Relaxed structures: Ir(001) on TiO2(001) (anatase structure)

The metal film is strained to fit the substrate, and the learned potential PET-MAD placed it. DFT then relaxed the substrate's upper half and the film's two nearest planes, with the rest of the film rigid.

The interface (40 Ir, 40 O and 20 Ti atoms), relaxed in r2SCAN+rVV10:
100
Lattice="3.7757 7.5513 0 -7.5513 3.7757 0 0 0 26.9567" pbc="T T F"
O 0.001 1.686 5.5
O -3.775 5.462 5.5
O 0.001 5.462 5.5
O -3.775 9.238 5.5
O 0.001 9.238 5.5
Ti 0.001 0.037 6.056
Ti -3.775 3.813 6.056
Ti 0.001 3.813 6.056
Ti -3.775 7.588 6.056
Ti 0.001 7.588 6.056
O -5.663 3.582 6.418
O -1.887 3.582 6.418
O -5.663 7.357 6.418
O -1.887 7.357 6.418
O 1.888 7.357 6.418
O 0 0.092 7.98
O -3.775 3.867 7.98
O 0 3.867 7.98
O -3.775 7.643 7.98
O 0 7.643 7.98
Ti -5.662 3.743 8.373
Ti -1.887 3.743 8.373
Ti -5.662 7.518 8.373
Ti -1.887 7.518 8.373
Ti 1.889 7.518 8.373
O -1.888 1.888 8.784
O -5.663 5.663 8.784
O -1.888 5.664 8.784
O 1.888 5.663 8.784
O -1.888 9.439 8.784
O -5.649 3.761 10.374
O -1.884 3.768 10.367
O 1.88 3.775 10.374
O -1.866 7.531 10.357
O 1.874 7.555 10.358
Ti -1.822 1.886 10.774
Ti -1.946 5.648 10.774
Ti -5.66 5.655 10.774
Ti 1.844 5.665 10.756
Ti -1.837 9.42 10.755
O -3.772 9.433 11.109
O -3.736 1.896 11.211
O 0.012 1.892 11.202
O -3.78 5.65 11.2
O -0.033 5.644 11.212
O -5.66 5.643 12.731
O 1.893 5.856 12.686
O -1.885 9.209 12.684
O -1.85 1.892 12.796
O -1.919 5.619 12.796
Ti -3.772 9.424 13.009
Ti -0.014 5.658 13.162
Ti 0.019 9.41 13.16
Ti 0.05 1.862 13.281
Ti -3.82 5.657 13.282
O -3.891 7.589 13.585
O -3.652 11.256 13.586
O -4.047 3.61 13.663
O 0.281 3.906 13.661
O 0.006 7.534 13.962
Ir -4.648 2.846 15.562
Ir 0.888 4.665 15.56
Ir 1.339 7.352 15.641
Ir -1.325 7.71 15.641
Ir -3.966 8.065 15.576
Ir -3.57 10.775 15.576
Ir -2.035 2.43 15.724
Ir -1.724 5.082 15.724
Ir 0.578 2.04 15.79
Ir -4.339 5.472 15.79
Ir 2.458 5.812 17.454
Ir -2.444 9.251 17.455
Ir -0.963 0.892 17.56
Ir -0.559 3.573 17.579
Ir -3.202 3.939 17.579
Ir -5.859 4.301 17.586
Ir -0.166 6.197 17.566
Ir -2.799 6.62 17.56
Ir -5.454 6.987 17.586
Ir 0.18 8.867 17.566
Ir 0.574 2.057 19.51
Ir -2.069 2.434 19.51
Ir -4.712 2.812 19.51
Ir 0.951 4.7 19.51
Ir -1.692 5.077 19.51
Ir -4.335 5.455 19.51
Ir 1.329 7.343 19.51
Ir -1.314 7.72 19.51
Ir -3.957 8.098 19.51
Ir -3.58 10.741 19.51
Ir -0.937 0.924 21.427
Ir -0.559 3.567 21.427
Ir -3.202 3.945 21.427
Ir -5.845 4.322 21.427
Ir 2.461 5.832 21.427
Ir -0.182 6.21 21.427
Ir -2.825 6.588 21.427
Ir -5.468 6.965 21.427
Ir 0.196 8.853 21.427
Ir -2.447 9.231 21.427

The substrate's slab alone (40 O and 20 Ti atoms), relaxed in r2SCAN+rVV10:
60
Lattice="3.7757 7.5513 0 -7.5513 3.7757 0 0 0 26.9567" pbc="T T F"
O 0.001 1.686 5.5
O -3.775 5.462 5.5
O 0.001 5.462 5.5
O -3.775 9.238 5.5
O 0.001 9.238 5.5
Ti 0.001 0.037 6.056
Ti -3.775 3.813 6.056
Ti 0.001 3.813 6.056
Ti -3.775 7.588 6.056
Ti 0.001 7.588 6.056
O -5.663 3.582 6.418
O -1.887 3.582 6.418
O -5.663 7.357 6.418
O -1.887 7.357 6.418
O 1.888 7.357 6.418
O 0 0.092 7.98
O -3.775 3.867 7.98
O 0 3.867 7.98
O -3.775 7.643 7.98
O 0 7.643 7.98
Ti -5.662 3.743 8.373
Ti -1.887 3.743 8.373
Ti -5.662 7.518 8.373
Ti -1.887 7.518 8.373
Ti 1.889 7.518 8.373
O -1.888 1.888 8.784
O -5.663 5.663 8.784
O -1.888 5.664 8.784
O 1.888 5.663 8.784
O -1.888 9.439 8.784
O -5.663 3.776 10.367
O -1.888 3.776 10.367
O 1.888 3.776 10.367
O -1.888 7.551 10.367
O 1.888 7.551 10.367
Ti -1.888 1.854 10.777
Ti -5.663 5.63 10.777
Ti -1.888 5.63 10.777
Ti 1.888 5.63 10.777
Ti -1.888 9.406 10.777
O -3.776 1.979 11.169
O 0 1.979 11.169
O -3.776 5.755 11.169
O 0 5.755 11.169
O -3.776 9.531 11.169
O -1.887 1.693 12.731
O -5.663 5.468 12.731
O -1.887 5.468 12.731
O 1.888 5.468 12.731
O -1.888 9.244 12.731
Ti -3.775 1.923 13.093
Ti 0 1.923 13.093
Ti -3.775 5.699 13.093
Ti 0 5.699 13.093
Ti -3.775 9.474 13.093
O -3.775 3.572 13.649
O 0.001 3.572 13.649
O -3.775 7.348 13.649
O 0.001 7.348 13.649
O -3.775 11.124 13.649

The strained film alone (40 Ir atoms), relaxed in r2SCAN+rVV10:
40
Lattice="3.7757 7.5513 0 -7.5513 3.7757 0 0 0 26.9567" pbc="T T F"
Ir 0.678 1.816 15.905
Ir -1.965 2.193 15.905
Ir -4.608 2.571 15.905
Ir 1.056 4.458 15.905
Ir -1.587 4.836 15.905
Ir -4.23 5.214 15.905
Ir 1.433 7.101 15.905
Ir -1.21 7.479 15.905
Ir -3.853 7.857 15.905
Ir -3.475 10.499 15.905
Ir -0.832 0.683 17.763
Ir -0.454 3.325 17.763
Ir -3.097 3.703 17.763
Ir -5.74 4.081 17.763
Ir 2.566 5.591 17.763
Ir -0.076 5.968 17.763
Ir -2.72 6.346 17.763
Ir -5.362 6.724 17.763
Ir 0.301 8.611 17.763
Ir -2.342 8.989 17.763
Ir 0.679 1.816 19.725
Ir -1.964 2.193 19.725
Ir -4.607 2.571 19.725
Ir 1.056 4.459 19.725
Ir -1.587 4.836 19.725
Ir -4.23 5.214 19.725
Ir 1.434 7.102 19.725
Ir -1.209 7.479 19.725
Ir -3.852 7.857 19.725
Ir -3.475 10.5 19.725
Ir -0.832 0.683 21.642
Ir -0.454 3.326 21.642
Ir -3.097 3.704 21.642
Ir -5.74 4.081 21.642
Ir 2.567 5.591 21.642
Ir -0.076 5.969 21.642
Ir -2.719 6.347 21.642
Ir -5.362 6.724 21.642
Ir 0.301 8.612 21.642
Ir -2.342 8.99 21.642
